Relaxed surfaces of In2Ga4O9 (P-1)

Miller indices refer to the conventional cell with roughly a = 9.5 Å, b = 6.5 Å, c = 5.9 Å, alpha = 102.5°, beta = 90.0°, gamma = 75.9°. A slab's termination, or an adsorbate's site, needn't be the most stable one. Unless it was free, the lattice is the bulk crystal's, which may come from another functional.

A (010) slab (16 Ga, 8 In and 36 O atoms), relaxed in r2SCAN+rVV10:
60
Lattice="5.9208 0 0 0.0046 9.4823 0 0 0 24.9891" pbc="T T F"
O 3.09 3.151 7.235
O 5.833 3.152 7.257
O 3.167 6.458 7.346
O 5.756 6.458 7.361
O 3.152 9.344 7.363
O 5.782 9.344 7.386
In 4.461 1.533 7.477
In 4.458 4.772 7.556
Ga 4.461 7.902 7.706
Ga 1.507 3.133 8.193
Ga 1.504 6.377 8.156
Ga 1.512 9.448 8.242
O 1.51 4.762 9.103
O 1.514 1.567 9.241
O 1.527 7.885 9.228
O 4.434 1.592 9.57
O 4.449 7.907 9.625
O 4.417 4.723 9.678
Ga 4.482 0.045 10.549
Ga 4.486 3.112 10.597
Ga 4.464 6.322 10.616
Ga 1.445 1.58 11.27
In 1.48 4.723 11.254
In 1.44 7.921 11.326
O 0.168 0.124 11.423
O 0.198 3.051 11.411
O 2.859 0.096 11.46
O 2.855 3.056 11.484
O 0.124 6.303 11.482
O 2.925 6.331 11.619
O 1.622 1.571 13.37
O 4.423 1.599 13.507
O 1.692 4.846 13.505
O 1.688 7.806 13.529
O 4.349 4.851 13.578
O 4.379 7.778 13.566
In 3.067 3.179 13.735
Ga 3.102 6.321 13.719
In 3.112 9.464 13.663
Ga 0.083 1.58 14.373
Ga 0.061 4.79 14.392
Ga 0.065 7.857 14.441
O 0.13 3.179 15.311
O 0.113 6.309 15.419
O 0.102 9.477 15.364
O 3.033 6.335 15.748
O 3.02 0.017 15.762
O 3.037 3.14 15.886
Ga 3.039 7.936 16.747
Ga 3.043 1.525 16.833
Ga 3.04 4.769 16.796
Ga 0.086 0 17.283
In 0.089 3.13 17.433
In 0.086 6.369 17.512
O 1.38 1.444 17.643
O 4.712 1.444 17.628
O 1.399 8.04 17.626
O 4.691 8.041 17.604
O 4.635 4.75 17.733
O 1.457 4.751 17.754

A (010) slab (24 Ga, 12 In and 54 O atoms), relaxed in r2SCAN+rVV10 with the first 32 atoms held:
90
Lattice="5.9208 0 0 0.0046 9.4823 0 0 0 31.1894" pbc="T T F"
O 2.934 6.349 11.619
O 1.613 1.553 13.37
O 1.697 4.847 13.501
O 1.692 7.819 13.544
O 4.465 1.592 13.569
O 4.381 4.848 13.592
O 4.426 7.783 13.62
In 3.152 9.462 13.619
In 3.096 3.172 13.694
Ga 3.145 6.324 13.686
Ga 0.084 4.787 14.431
Ga 0.117 1.557 14.467
Ga 0.101 7.88 14.534
O 0.167 3.183 15.363
O 0.163 6.302 15.47
O 0.142 9.478 15.502
O 3.005 0.02 15.72
O 3.032 6.326 15.688
O 3.002 3.139 15.826
Ga 3.052 4.765 16.722
Ga 3.072 7.924 16.655
Ga 3.085 1.535 16.758
In 0.073 3.15 17.496
Ga 0.029 9.48 17.504
O 4.708 1.474 17.597
O 4.625 4.73 17.621
In 0.021 6.342 17.57
O 1.481 7.986 17.646
O 4.668 8.021 17.57
O 1.471 1.475 17.689
O 1.556 4.768 17.819
O 0.239 9.455 19.571
O 3.08 3.153 7.228
O 5.828 3.155 7.253
O 3.158 6.46 7.339
O 5.752 6.458 7.358
O 3.144 9.345 7.355
O 5.777 9.345 7.379
In 4.454 1.535 7.458
In 4.45 4.774 7.541
Ga 4.454 7.903 7.689
Ga 1.501 3.134 8.195
Ga 1.498 6.379 8.162
Ga 1.506 9.448 8.245
O 1.507 4.763 9.108
O 1.508 1.568 9.24
O 1.523 7.887 9.236
O 4.423 1.598 9.549
O 4.442 7.908 9.605
O 4.403 4.726 9.664
Ga 4.473 0.047 10.517
Ga 4.483 3.115 10.574
Ga 4.462 6.326 10.593
Ga 1.423 1.579 11.282
In 1.474 4.726 11.266
In 1.419 7.926 11.346
O 0.151 0.127 11.403
O 2.859 0.097 11.448
O 0.192 3.054 11.393
O 2.86 3.053 11.48
O 0.118 6.303 11.463
O 3.05 0.019 19.726
O 0.309 3.269 19.71
O 0.31 6.225 19.742
O 2.977 3.268 19.796
O 3.017 6.195 19.786
In 1.754 7.878 19.843
In 1.694 1.596 19.924
Ga 1.746 4.743 19.907
Ga 4.606 3.206 20.616
Ga 4.632 9.478 20.597
Ga 4.617 6.274 20.672
O 4.687 1.595 21.526
O 4.666 4.724 21.64
O 4.652 7.896 21.584
O 1.66 4.754 21.949
O 1.65 7.917 21.953
O 1.662 1.559 22.081
Ga 1.667 6.356 22.945
Ga 1.667 3.187 22.994
Ga 1.675 9.425 23.027
Ga 4.64 7.901 23.5
In 4.639 1.548 23.648
In 4.635 4.787 23.732
O 0.029 6.459 23.835
O 3.317 6.459 23.811
O 3.342 9.346 23.832
O 3.261 3.166 23.936
O 0.015 9.344 23.851
O 0.088 3.169 23.962
